Relaxed structures from a DFT study of the asymmetric 77° grain boundary (-7 1 5)/(0 1 -2) in C54 TiSi2

They can include metastable forms and reference structures, such as a clean host or a free molecule. Learned potentials proposed many of the starting structures, and made any amorphous part.

A form of the boundary (188 Si and 94 Ti atoms), relaxed in r2SCAN:
282
Lattice="9.5689 0 -0.0083 -3.4637 13.8684 -0.0065 -4.4294 -3.7814 30.1092" pbc="T T T"
Si 2.206 12.968 0.128
Ti -1.942 13.359 0.103
Si 5.271 11.938 0.293
Si -0.067 11.629 0.372
Si 2.969 10.587 0.519
Ti -2.433 10.227 0.593
Ti 0.58 9.187 0.749
Si 4.756 8.819 0.771
Si -1.797 7.782 0.929
Si 2.473 7.485 0.976
Si 5.476 6.436 1.111
Ti 0.091 6.098 1.194
Ti 3.081 5.038 1.338
Si 7.258 4.692 1.359
Si 4.963 3.316 1.541
Si 0.709 3.641 1.52
Si 8.006 2.317 1.682
Ti 2.581 1.913 1.806
Ti 5.61 0.859 1.947
Si 0.203 0.521 2
Si 4.016 12.968 2.162
Si -0.197 13.333 2.187
Si -2.489 12.029 2.414
Ti 1.678 11.612 2.488
Ti 4.73 10.583 2.619
Si -0.694 10.251 2.704
Si 2.357 9.169 2.827
Si 6.611 8.859 2.859
Ti 4.245 7.471 3.087
Si 0.027 7.868 3.075
Si 1.821 6.117 3.307
Ti 7.23 6.438 3.251
Si -0.424 4.768 3.44
Si 4.837 5.017 3.371
Ti 6.688 3.317 3.635
Si 2.538 3.721 3.621
Si 7.383 0.866 3.783
Si 4.277 1.893 3.85
Ti 0.157 2.29 3.797
Si 2.015 0.523 4.133
Si 5.091 -0.488 4.313
Ti -3.767 13.104 4.404
Si -3.034 10.599 4.64
Si 3.441 11.64 4.577
Ti -0.707 11.984 4.607
Si 1.174 10.199 4.779
Si 4.232 9.273 4.855
Ti -1.196 8.903 5.084
Si 6.033 7.523 5.221
Si 3.67 6.061 5.327
Ti 1.811 7.804 5.265
Si -0.584 6.456 5.417
Si -1.144 3.591 5.547
Si 6.564 5.079 5.476
Si 6.067 1.792 5.727
Ti 4.298 3.631 5.7
Ti 1.273 4.714 5.68
Si 2.048 2.292 5.769
Si -1.041 1.234 5.89
Ti 3.844 0.541 6.296
Si 1.476 -0.642 6.483
Si 5.413 11.704 6.457
Ti 6.744 -0.609 6.592
Si 0.939 11.625 6.725
Ti 3.063 10.228 6.843
Si 3.969 7.854 6.973
Si -1.433 10.926 6.978
Ti -3.48 9.303 7.126
Si 0.28 2.706 7.409
Si -1.72 7.412 7.405
Ti 5.53 5.987 7.541
Si 5.805 3.343 7.649
Si 3.179 4.938 7.583
Si 1.079 6.516 7.573
Ti -1.305 4.866 7.752
Ti -0.466 0.197 8.004
Si 3.054 2.521 8.15
Si 4.753 -0.542 8.373
Si 2.315 8.437 8.425
Si -1.994 2.245 8.604
Ti -0.083 9.196 8.604
Si 4.634 11.539 8.586
Ti 2.308 -0.092 8.914
Ti 1.21 4.413 9.026
Si 5.376 8.002 9.236
Si 6.84 -0.216 9.265
Si -0.5 6.562 9.504
Si -1.73 11.067 9.464
Si 0.714 1.841 9.62
Si 5.233 4.425 9.592
Ti 2.345 11.073 9.671
Ti 4.915 1.784 9.84
Ti 3.497 6.349 9.773
Si -2.167 8.671 10.138
Si -0.026 -0.817 10.228
Si -1.157 3.919 10.202
Si 3.098 3.706 10.497
Si 4.134 -0.824 10.589
Si 1.763 8.487 10.636
Ti -4.066 10.44 10.709
Ti -2.85 6.008 10.756
Ti -1.685 1.303 10.9
Si 0.059 10.386 11.016
Si 2.483 1.138 11.155
Si 1.251 5.759 11.16
Si 7.226 -1.361 11.389
Si 6.187 3.303 11.477
Si 4.825 7.861 11.498
Ti -0.468 7.771 11.733
Ti -1.581 12.382 11.724
Ti 0.737 3.154 11.771
Si 3.135 9.967 11.954
Si 5.466 0.68 12.078
Si 4.28 5.301 12.073
Si -2.166 9.791 12.332
Si 0.188 0.533 12.372
Si -1.046 5.177 12.376
Ti 3.747 2.692 12.722
Ti 2.546 7.305 12.687
Ti 1.403 11.922 12.671
Si -2.837 7.182 12.997
Si -3.991 11.756 12.987
Si -1.64 2.546 13.085
Si 3.156 0.083 13.324
Si 1.998 4.708 13.321
Si 0.834 9.349 13.28
Ti -2.219 -0.068 13.622
Ti -4.58 9.196 13.604
Ti -3.415 4.572 13.653
Si 1.343 2.077 13.991
Si 0.166 6.711 13.964
Si -0.998 11.323 13.972
Si 4.427 6.585 14.248
Si 3.289 11.208 14.235
Si 5.608 1.941 14.267
Ti 0.752 -0.54 14.59
Ti -0.385 4.111 14.588
Ti -1.568 8.73 14.571
Si 4.937 -0.675 14.912
Si 3.774 3.943 14.926
Si 2.599 8.587 14.881
Si -0.95 1.48 15.222
Si -2.125 6.123 15.177
Si -3.287 10.741 15.191
Ti 3.218 1.336 15.532
Ti 2.034 5.955 15.515
Ti 0.898 10.607 15.513
Si -3.958 8.125 15.836
Si -1.639 -1.141 15.868
Si -2.777 3.482 15.854
Si 2.647 -1.257 16.131
Si 1.483 3.356 16.139
Si 0.307 7.99 16.112
Ti 5.065 5.495 16.449
Ti 6.23 0.87 16.499
Ti 3.869 10.135 16.481
Si 0.816 0.718 16.823
Si -0.348 5.358 16.782
Si -1.506 9.983 16.779
Si 3.29 7.52 17.018
Si 5.641 -1.69 17.115
Si 4.487 2.884 17.106
Ti 0.247 -1.855 17.432
Ti -0.896 2.762 17.415
Ti -2.097 7.374 17.381
Si 2.696 4.89 17.727
Si 1.461 9.534 17.731
Si 3.816 0.276 17.771
Si -2.631 4.766 18.03
Si -3.816 9.386 18.025
Si -1.485 0.099 18.149
Ti 0.913 6.912 18.331
Ti 2.118 2.296 18.37
Ti -0.233 11.553 18.372
Si -3.175 2.206 18.605
Si -4.537 6.764 18.625
Si -5.576 11.427 18.714
Si 0.399 4.308 18.943
Si -0.833 8.928 18.948
Si 1.591 -0.32 19.087
Ti 3.335 8.764 19.203
Ti 4.499 4.059 19.347
Ti 5.716 -0.373 19.393
Si -0.114 1.579 19.467
Si -2.484 10.89 19.514
Si -1.448 6.361 19.606
Si 2.807 6.148 19.901
Si 1.676 10.883 19.874
Si 3.817 1.395 19.965
Ti -1.847 3.718 20.33
Ti -3.265 8.282 20.263
Ti -0.695 -1.006 20.432
Si -3.583 5.642 20.51
Si 0.936 8.225 20.483
Si 3.379 -1.001 20.639
Si 2.15 3.505 20.598
Si -5.19 10.282 20.837
Si -3.726 2.065 20.866
Ti 0.439 5.653 21.077
Ti -0.659 10.158 21.188
Si -2.985 -1.472 21.517
Ti 1.732 0.87 21.498
Si 3.644 7.822 21.499
Si -0.665 1.629 21.678
Si -3.103 10.608 21.73
Si -1.405 7.545 21.953
Ti 2.116 9.869 22.098
Ti 2.955 5.2 22.351
Si 0.571 3.55 22.53
Si -1.53 5.128 22.52
Si -4.155 6.723 22.453
Ti -3.88 4.079 22.562
Si 3.37 2.654 22.697
Si 1.37 7.36 22.694
Ti 5.13 0.763 22.977
Si 3.083 -0.86 23.125
Si -2.319 2.212 23.13
Ti -1.414 -0.162 23.26
Si 0.711 -1.558 23.378
Ti -5.094 10.675 23.511
Si -3.763 -1.637 23.645
Si 0.174 10.708 23.62
Ti -2.195 9.525 23.806
Si 2.691 8.832 24.213
Si -0.398 7.775 24.334
Ti 0.377 5.353 24.422
Ti -2.649 6.435 24.403
Si -4.417 8.275 24.376
Si -4.914 4.988 24.627
Si 2.794 6.476 24.555
Si 2.234 3.611 24.686
Ti -0.161 2.263 24.838
Si -2.021 4.005 24.776
Si -4.383 2.543 24.882
Ti 2.846 1.163 25.019
Si -2.582 0.793 25.248
Si 0.476 -0.132 25.324
Ti 2.357 -1.917 25.496
Si -1.791 -1.573 25.526
Si 4.683 -0.532 25.463
Ti 5.417 -3.037 25.699
Si -3.441 10.554 25.79
Si -0.365 9.544 25.97
Ti 1.493 7.776 26.305
Si -2.627 8.173 26.253
Si -5.733 9.201 26.319
Si -0.889 6.346 26.482
Ti -5.038 6.749 26.467
Si -3.187 5.05 26.731
Si 2.074 5.298 26.662
Si -0.171 3.949 26.795
Ti -5.581 3.628 26.852
Si 1.623 2.198 27.027
Ti -2.595 2.596 27.016
Si -4.961 1.207 27.244
Si -0.707 0.898 27.276
Si 2.344 -0.184 27.399
Ti -3.08 -0.516 27.483
Ti -0.029 -1.545 27.615
Si 4.139 -1.963 27.689
Si 1.846 -3.266 27.916
Si -2.367 -2.901 27.94
Si 1.447 9.545 28.102
Ti -3.96 9.208 28.156
Ti -0.931 8.153 28.297
Si -6.356 7.749 28.421
Si 0.94 6.425 28.583
Si -3.313 6.751 28.562
Si -5.608 5.374 28.744
Ti -1.431 5.028 28.765
Ti 1.559 3.969 28.908
Si -3.826 3.631 28.992
Si -0.824 2.581 29.127
Si 3.447 2.285 29.174
Si -3.107 1.247 29.331
Ti 1.07 0.879 29.353
Ti 4.083 -0.161 29.509
Si -1.319 -0.52 29.584
Si 1.717 -1.563 29.731
Si -3.622 -1.872 29.81
Ti 3.592 -3.292 30
Si -0.556 -2.901 29.975
